Relaxed structures from a DFT study of the As vacancy at the As core of the 90° Shockley partial in GaAs (F-43m)

They can include metastable forms and reference structures, such as a clean host or a free molecule. Learned potentials proposed many of the starting structures, and made any amorphous part.

The defect in the dipole's cell (As287Ga288, charge -2, net moment 1 μB), relaxed in r2SCAN:
575
Lattice="19.6274 -19.6999 0.0151 21.968 19.6999 -0.0305 0 0 16.0337" pbc="T T T"
As 20.428 -16.829 0.022
Ga 22.718 -16.002 0.017
As 15.68 -13.533 0.012
As 22.621 -13.544 0.01
Ga 17.997 -12.712 0.015
As 10.983 -10.252 0.018
As 17.968 -10.25 0.009
Ga 20.287 -9.434 0.007
As 20.324 -6.975 0.005
Ga 22.643 -6.151 0.002
Ga 29.491 -6.217 0.008
Ga 8.594 -6.12 0.019
Ga 15.703 -6.137 0.001
As 8.5 -3.662 0.021
As 22.769 -3.692 -0.003
As 36.168 -3.736 0.049
Ga 3.801 -2.871 0.024
Ga 18.194 -2.864 -0.001
Ga 25.094 -2.861 -0.004
As 18.546 -0.42 -0.002
As 38.127 -0.427 0.01
Ga 1.094 0.41 0.039
Ga 35.776 0.372 0.032
As 35.446 2.839 -0.003
As 21.156 2.87 -0.008
As 14.365 3.003 -0.01
Ga 23.496 3.696 -0.01
Ga 37.749 3.704 -0.008
Ga 16.648 3.758 -0.001
As 30.62 6.086 0.015
As 16.713 6.195 0.006
As 23.595 6.154 -0.007
Ga 19.008 6.998 -0.003
Ga 25.933 6.957 -0.002
Ga 32.947 6.955 -0.001
As 12.13 9.42 -0.011
As 19.02 9.445 0.008
As 25.954 9.423 -0.003
Ga 14.417 10.242 0.034
Ga 28.281 10.245 0.01
Ga 21.32 10.266 -0.003
As 21.273 12.721 0.002
As 28.247 12.714 -0.003
Ga 16.654 13.52 0.022
Ga 23.577 13.539 -0.005
As 23.464 15.995 -0.007
Ga 18.804 16.818 0.014
As 3.44 -0.419 0.088
Ga 7.908 0.396 0.062
Ga 30.66 3.592 0.058
As 14.375 12.686 0.088
Ga 31.74 -2.798 0.236
Ga 13.893 0.621 0.269
Ga 31.985 -0.042 1.019
Ga 11.647 0.61 1.304
Ga 12.176 -6.052 1.944
As 12.24 -3.568 1.853
As 29.208 -0.537 1.889
As 34.485 -0.482 1.947
Ga 24.369 0.406 1.925
As 31.845 2.508 1.949
As 10.974 2.933 1.896
Ga 8.705 7.016 1.945
As 16.973 -16.816 2.024
Ga 19.275 -15.99 2.025
As 19.168 -13.535 2.016
As 26.047 -13.507 1.99
Ga 14.473 -12.745 2.017
Ga 21.473 -12.717 2.012
As 14.469 -10.26 2.009
As 21.439 -10.261 2.008
As 28.306 -10.253 1.987
Ga 30.615 -9.487 2.002
Ga 9.819 -9.398 2.029
Ga 16.8 -9.431 2.015
Ga 23.741 -9.432 2.007
As 30.592 -7.062 2.01
As 16.841 -6.962 2.019
As 23.773 -6.981 2.003
As 9.828 -6.902 2.018
Ga 26.081 -6.166 1.998
Ga 19.178 -6.149 2.011
As 5.02 -3.676 2.034
As 19.309 -3.689 2.014
As 26.186 -3.717 1.99
Ga 21.65 -2.857 1.998
Ga 28.489 -2.889 1.987
Ga 35.015 -2.877 2.046
Ga 14.685 -2.807 1.978
As 21.997 -0.411 1.98
Ga 17.509 0.414 2.029
Ga 39.245 0.424 2
As 4.238 2.869 2.006
As 17.724 2.873 2.002
As 24.669 2.858 1.974
Ga 27.064 3.628 1.968
Ga 34.14 3.564 1.975
Ga 20.031 3.699 1.999
Ga 6.492 3.752 1.964
Ga 13.217 3.825 1.968
As 27.112 6.109 1.988
As 34.117 6.072 1.988
As 13.272 6.244 2.001
As 20.134 6.156 2
Ga 29.468 6.904 2.033
Ga 15.574 7.001 2.009
Ga 22.446 6.982 1.997
As 15.573 9.439 2.026
As 22.474 9.442 2.002
As 29.473 9.405 2.01
Ga 17.864 10.26 2.01
Ga 24.792 10.261 2
As 17.815 12.706 2.017
As 24.758 12.725 2.001
Ga 20.102 13.534 2.007
Ga 27.078 13.561 2.004
As 19.985 15.985 2.004
Ga 22.266 16.816 1.994
As 21.941 19.273 1.999
Ga 32.843 -6.178 2.103
Ga 7.34 -2.795 2.068
As 15.217 -0.397 2.059
Ga 4.642 0.419 2.074
As 32.764 -3.727 2.249
As 7.028 -0.341 2.207
As 11.757 -0.36 3.635
Ga 27.858 0.313 3.797
Ga 11.19 -2.75 3.914
As 25.47 -0.438 3.918
Ga 35.703 0.408 3.901
Ga 9.861 3.803 3.925
As 9.849 6.235 3.941
As 20.434 -16.826 4.028
Ga 22.726 -15.999 4.028
As 15.68 -13.54 4.018
As 22.618 -13.547 4.017
Ga 17.998 -12.718 4.019
Ga 24.909 -12.723 4.009
As 10.982 -10.281 4.022
As 17.972 -10.257 4.014
As 24.866 -10.277 4.008
Ga 27.16 -9.471 3.997
Ga 13.301 -9.396 4.004
Ga 20.29 -9.439 4.012
As 20.329 -6.981 4.009
As 27.16 -7.042 4.005
As 13.321 -6.902 3.983
Ga 29.464 -6.301 4.017
Ga 22.644 -6.151 4.003
Ga 15.678 -6.109 4.02
Ga 8.671 -6.007 4.028
As 29.459 -3.899 3.996
As 22.771 -3.697 3.995
As 36.195 -3.729 4.025
As 15.778 -3.641 4.029
As 8.696 -3.497 4.035
Ga 3.774 -2.882 4.026
Ga 25.092 -2.872 3.98
Ga 18.164 -2.846 4.015
As 3.435 -0.425 4.026
As 38.088 -0.416 3.972
Ga 1.113 0.416 4.01
Ga 14.058 0.398 4.045
Ga 20.891 0.418 4.013
As 28.216 2.761 3.975
As 14.29 2.873 3.955
As 21.171 2.871 3.995
As 35.418 2.863 3.988
As 7.576 2.997 3.993
Ga 30.68 3.369 4.001
Ga 16.586 3.691 3.998
Ga 23.513 3.69 3.977
Ga 37.738 3.699 3.99
As 30.645 5.951 4.007
As 16.682 6.148 4.009
As 23.608 6.155 3.992
Ga 32.94 6.915 3.992
Ga 12.139 7.027 4.002
Ga 18.984 6.969 4.002
Ga 25.947 6.964 3.984
As 19.006 9.423 4.008
As 25.977 9.441 3.996
As 12.126 9.453 4.008
Ga 14.424 10.243 4.027
Ga 21.307 10.253 4.005
Ga 28.311 10.282 4.001
As 21.263 12.708 4.008
As 28.306 12.772 4
Ga 16.664 13.525 4.019
Ga 23.565 13.529 4.002
As 23.445 15.984 3.999
Ga 18.821 16.832 4.001
As 18.535 -0.403 4.072
As 14.391 12.679 4.056
Ga 31.622 -2.896 4.309
Ga 8.067 0.606 4.294
As 31.082 -0.515 4.757
Ga 10.308 0.598 5.33
As 28.851 -0.655 5.804
Ga 24.378 0.415 5.939
As 10.944 2.923 5.906
As 16.956 -16.824 6.031
Ga 19.264 -16.001 6.032
As 19.16 -13.543 6.027
As 26.044 -13.507 6.027
Ga 14.503 -12.708 6.02
Ga 21.466 -12.726 6.024
As 21.429 -10.27 6.019
As 28.308 -10.26 6.001
As 14.484 -10.237 6.007
Ga 30.609 -9.473 6.03
Ga 9.818 -9.409 6.02
Ga 16.814 -9.424 6.016
Ga 23.73 -9.447 6.01
As 16.854 -6.963 6.009
As 23.75 -6.999 6.012
As 30.603 -7.048 6.037
As 9.825 -6.912 6.027
Ga 26.054 -6.205 6.008
Ga 12.171 -6.056 6.007
Ga 19.188 -6.15 6.011
As 26.116 -3.766 6.007
As 4.992 -3.706 6.021
As 19.322 -3.694 6.004
As 12.226 -3.566 6.006
Ga 28.417 -3.044 5.988
Ga 21.663 -2.862 5.998
Ga 35.07 -2.922 6.038
Ga 7.299 -2.815 6.018
As 34.789 -0.468 5.973
As 22.032 -0.419 5.992
Ga 39.255 0.419 5.966
As 4.232 2.873 6.021
As 17.703 2.871 6.007
As 24.657 2.865 5.98
Ga 13.236 3.717 5.968
Ga 20.025 3.689 5.994
Ga 27.032 3.65 5.952
Ga 34.241 3.669 6.026
Ga 6.497 3.752 6.022
As 27.104 6.121 5.985
As 34.157 6.139 6.005
As 13.259 6.167 5.988
As 20.128 6.15 6.004
Ga 29.465 6.893 5.981
Ga 8.709 7.003 5.963
Ga 15.553 6.979 6.01
Ga 22.444 6.971 5.995
As 15.563 9.425 6.028
As 22.469 9.431 6.005
As 29.472 9.397 5.995
Ga 17.861 10.24 6.011
Ga 24.788 10.247 5.998
As 17.82 12.685 6.01
As 24.747 12.708 6.002
Ga 20.103 13.534 6.011
Ga 27.064 13.539 5.996
As 19.988 15.989 6.005
Ga 22.272 16.822 6.004
As 21.978 19.284 5.993
Ga 32.894 -6.259 6.097
Ga 14.639 -2.779 6.055
As 6.745 -0.404 6.1
Ga 4.461 0.408 6.066
Ga 17.334 0.424 6.066
As 31.942 2.759 6.124
As 32.856 -3.839 6.173
As 14.938 -0.329 6.195
Ga 32.511 0.339 6.482
As 10.197 -0.388 7.641
Ga 10.81 -2.777 7.914
As 25.501 -0.427 7.934
Ga 27.895 0.387 7.875
Ga 35.916 0.378 7.935
Ga 9.875 3.77 7.926
As 20.428 -16.829 8.04
Ga 22.718 -16.002 8.035
As 15.678 -13.535 8.031
As 22.622 -13.543 8.028
Ga 17.997 -12.714 8.032
Ga 24.905 -12.682 8.019
As 10.981 -10.26 8.033
As 17.967 -10.252 8.026
As 24.877 -10.239 8.016
Ga 13.312 -9.419 8.014
Ga 20.286 -9.436 8.023
Ga 27.182 -9.437 8.004
As 20.321 -6.976 8.022
As 27.2 -6.993 8.013
As 13.353 -6.943 7.99
Ga 22.638 -6.152 8.017
Ga 29.507 -6.201 8.037
Ga 8.593 -6.122 8.031
Ga 15.701 -6.138 8.016
As 29.565 -3.753 8.029
As 36.215 -3.788 8.027
As 8.498 -3.664 8.036
As 15.832 -3.681 8.009
As 22.76 -3.693 8.013
Ga 3.799 -2.874 8.041
Ga 18.194 -2.864 8.011
Ga 25.082 -2.866 8.003
As 18.553 -0.42 8.006
As 38.221 -0.437 8.004
Ga 20.884 0.419 7.977
As 28.2 2.832 7.962
As 35.445 2.821 8.027
As 7.631 2.876 8.003
As 21.159 2.871 7.999
As 14.366 3.003 8.005
Ga 30.608 3.594 8.043
Ga 23.5 3.693 7.984
Ga 37.75 3.704 8.019
Ga 16.648 3.762 8.011
As 30.611 6.085 8.021
As 9.842 6.203 7.961
As 16.71 6.2 8.018
As 23.597 6.152 7.999
Ga 32.944 6.945 8.006
Ga 12.14 6.983 7.991
Ga 19.008 6.999 8.011
Ga 25.935 6.953 7.992
As 12.133 9.411 8.002
As 19.017 9.447 8.02
As 25.954 9.419 8.003
Ga 14.427 10.217 8.044
Ga 28.284 10.234 8
Ga 21.318 10.264 8.012
As 21.27 12.719 8.017
As 28.247 12.707 8.002
Ga 16.678 13.475 8.021
Ga 23.576 13.537 8.01
As 23.461 15.993 8.01
Ga 18.836 16.799 8.02
As 3.442 -0.421 8.11
Ga 1.099 0.41 8.064
Ga 7.904 0.394 8.081
As 14.396 12.651 8.088
Ga 31.879 -3.015 8.242
Ga 13.895 0.62 8.284
As 32.448 -0.639 8.781
Ga 11.649 0.609 9.319
As 34.723 -0.615 9.833
As 12.241 -3.566 9.868
Ga 24.325 0.42 9.935
As 10.976 2.931 9.912
As 16.978 -16.821 10.045
Ga 19.28 -15.993 10.045
As 19.167 -13.538 10.034
As 26.046 -13.511 10.007
Ga 14.468 -12.75 10.035
Ga 21.472 -12.719 10.03
As 14.464 -10.264 10.027
As 21.437 -10.263 10.025
As 28.305 -10.262 10.004
Ga 30.615 -9.509 10.018
Ga 9.82 -9.392 10.04
Ga 16.797 -9.435 10.032
Ga 23.739 -9.435 10.023
As 30.604 -7.087 10.026
As 16.837 -6.965 10.035
As 23.766 -6.984 10.019
As 9.828 -6.898 10.031
Ga 19.173 -6.152 10.027
Ga 26.072 -6.175 10.013
Ga 12.177 -6.049 9.959
As 19.301 -3.69 10.03
As 26.164 -3.721 10.008
Ga 21.639 -2.858 10.012
Ga 28.472 -2.939 10.023
Ga 14.688 -2.805 9.994
As 28.783 -0.483 9.95
As 21.971 -0.41 9.995
Ga 17.518 0.416 10.04
Ga 39.246 0.421 10.034
As 4.237 2.866 10.024
As 17.727 2.877 10.015
As 24.647 2.867 9.989
Ga 34.149 3.558 10.025
Ga 6.491 3.748 9.981
Ga 20.036 3.699 10.012
Ga 27.027 3.656 9.989
Ga 13.218 3.822 9.984
As 27.097 6.129 10.001
As 34.102 6.067 10.01
As 13.274 6.24 10.016
As 20.135 6.158 10.015
Ga 29.443 6.943 10.024
Ga 8.704 7.008 9.962
Ga 15.576 6.997 10.028
Ga 22.45 6.979 10.01
As 15.576 9.433 10.049
As 22.473 9.44 10.017
As 29.465 9.43 10.015
Ga 17.867 10.25 10.031
Ga 24.793 10.257 10.012
As 17.819 12.696 10.041
As 24.757 12.721 10.017
Ga 20.105 13.526 10.028
Ga 27.077 13.554 10.015
As 19.988 15.978 10.029
Ga 22.269 16.811 10.017
As 21.941 19.269 10.029
Ga 32.887 -6.298 10.141
As 5.018 -3.681 10.05
Ga 35.099 -3.035 10.056
Ga 7.338 -2.798 10.085
As 15.223 -0.395 10.073
Ga 4.639 0.416 10.097
As 31.703 2.767 10.115
As 7.025 -0.343 10.227
As 32.847 -3.876 10.272
Ga 31.025 0.387 10.467
As 11.762 -0.359 11.65
Ga 11.192 -2.749 11.93
Ga 27.649 0.394 11.906
Ga 9.861 3.799 11.942
As 20.438 -16.83 12.047
Ga 22.729 -16.001 12.045
As 15.672 -13.549 12.036
As 22.617 -13.549 12.034
Ga 17.993 -12.724 12.036
Ga 24.908 -12.726 12.026
As 10.982 -10.26 12.039
As 17.968 -10.263 12.031
As 24.863 -10.28 12.024
Ga 27.158 -9.48 12.013
Ga 13.304 -9.387 12.022
Ga 20.286 -9.443 12.028
As 20.323 -6.985 12.025
As 27.153 -7.049 12.018
As 13.323 -6.896 12
Ga 29.463 -6.333 12.025
Ga 22.636 -6.155 12.02
Ga 15.679 -6.106 12.038
Ga 8.672 -6.004 12.044
As 29.456 -3.924 12.011
As 22.753 -3.7 12.012
As 15.778 -3.639 12.046
Ga 3.774 -2.886 12.046
Ga 25.069 -2.877 12.004
Ga 18.163 -2.844 12.033
As 25.345 -0.425 11.976
As 38.04 -0.431 11.984
Ga 1.102 0.411 12.043
Ga 20.888 0.42 12.04
Ga 35.637 0.396 12.001
As 28.156 2.822 12.018
As 35.408 2.85 12.021
As 14.293 2.874 11.972
As 21.167 2.873 12.016
As 7.577 2.993 12.009
Ga 16.589 3.69 12.016
Ga 23.507 3.694 12.006
Ga 37.742 3.689 12.008
As 16.685 6.148 12.03
As 9.849 6.23 11.958
As 23.606 6.158 12.012
Ga 32.944 6.943 12.019
Ga 12.14 7.016 12.018
Ga 18.987 6.969 12.023
Ga 25.943 6.97 12.013
As 12.129 9.44 12.025
As 19.006 9.424 12.034
As 25.975 9.445 12.015
Ga 21.308 10.25 12.025
Ga 28.306 10.291 12.02
As 21.261 12.707 12.032
As 28.306 12.778 12.016
Ga 23.566 13.526 12.022
As 23.443 15.982 12.023
Ga 18.825 16.82 12.031
As 36.209 -3.759 12.092
As 8.697 -3.495 12.05
As 3.428 -0.429 12.05
As 18.533 -0.401 12.091
Ga 14.063 0.399 12.061
Ga 30.572 3.631 12.1
As 30.595 6.113 12.057
Ga 14.432 10.215 12.066
As 14.404 12.644 12.12
Ga 16.673 13.496 12.057
Ga 31.662 -3.033 12.27
Ga 8.07 0.603 12.311
As 31.13 -0.63 12.77
Ga 10.311 0.597 13.345
As 28.838 -0.638 13.762
As 10.945 2.922 13.924
As 16.958 -16.827 14.046
Ga 19.266 -16.004 14.047
As 19.158 -13.546 14.043
As 26.044 -13.508 14.043
Ga 14.502 -12.706 14.039
Ga 21.464 -12.728 14.04
As 21.427 -10.271 14.035
As 28.308 -10.262 14.017
As 14.484 -10.234 14.023
Ga 30.611 -9.482 14.042
Ga 9.819 -9.396 14.045
Ga 16.814 -9.424 14.033
Ga 23.728 -9.447 14.026
As 30.599 -7.058 14.05
As 16.853 -6.963 14.027
As 23.747 -6.999 14.026
As 9.827 -6.902 14.045
Ga 26.051 -6.205 14.022
Ga 12.173 -6.051 14.025
Ga 19.187 -6.15 14.03
As 26.108 -3.763 14.016
As 4.995 -3.706 14.04
As 19.319 -3.694 14.024
As 12.228 -3.562 14.024
Ga 28.408 -3.041 13.991
Ga 21.658 -2.863 14.025
Ga 7.301 -2.815 14.035
As 22.011 -0.418 14.034
Ga 24.346 0.426 14.026
Ga 39.192 0.41 14.009
As 4.234 2.872 14.038
As 17.704 2.87 14.027
As 24.642 2.873 14.019
Ga 13.237 3.716 13.987
Ga 20.026 3.688 14.019
Ga 27.013 3.664 14.025
Ga 34.217 3.679 14.047
Ga 6.498 3.751 14.039
As 20.129 6.149 14.025
As 27.093 6.136 14.024
As 34.152 6.15 14.024
As 13.26 6.166 14.009
Ga 8.709 7.001 13.979
Ga 15.556 6.973 14.037
Ga 22.446 6.971 14.019
As 22.471 9.431 14.026
As 29.461 9.439 14.033
Ga 17.86 10.243 14.041
Ga 24.79 10.247 14.022
As 24.749 12.708 14.022
Ga 20.1 13.537 14.036
Ga 27.066 13.538 14.017
As 19.98 15.994 14.042
Ga 22.266 16.824 14.029
As 21.938 19.282 14.016
Ga 32.875 -6.234 14.133
Ga 35.032 -2.914 14.075
Ga 14.641 -2.777 14.073
As 34.673 -0.467 14.053
As 6.748 -0.404 14.117
Ga 4.465 0.407 14.082
Ga 17.334 0.424 14.088
As 31.886 2.841 14.08
Ga 29.436 6.956 14.056
As 15.567 9.417 14.067
As 17.816 12.691 14.058
As 14.938 -0.327 14.214
As 32.807 -3.791 14.254
Ga 32.391 0.428 14.575
As 10.2 -0.387 15.657
Ga 10.812 -2.776 15.932
Ga 9.876 3.772 15.943
Ga 24.902 -12.685 16.035
As 24.872 -10.243 16.032
Ga 13.314 -9.415 16.032
Ga 27.176 -9.442 16.019
As 27.187 -7.002 16.026
As 13.354 -6.94 16.008
As 29.523 -3.78 16.024
As 15.833 -3.68 16.028
As 25.565 -0.431 15.961
Ga 28.019 0.335 15.991
Ga 20.874 0.419 16.016
As 28.241 2.807 15.984
As 7.632 2.878 16.02
As 9.843 6.207 15.979
Ga 12.14 6.989 16.009
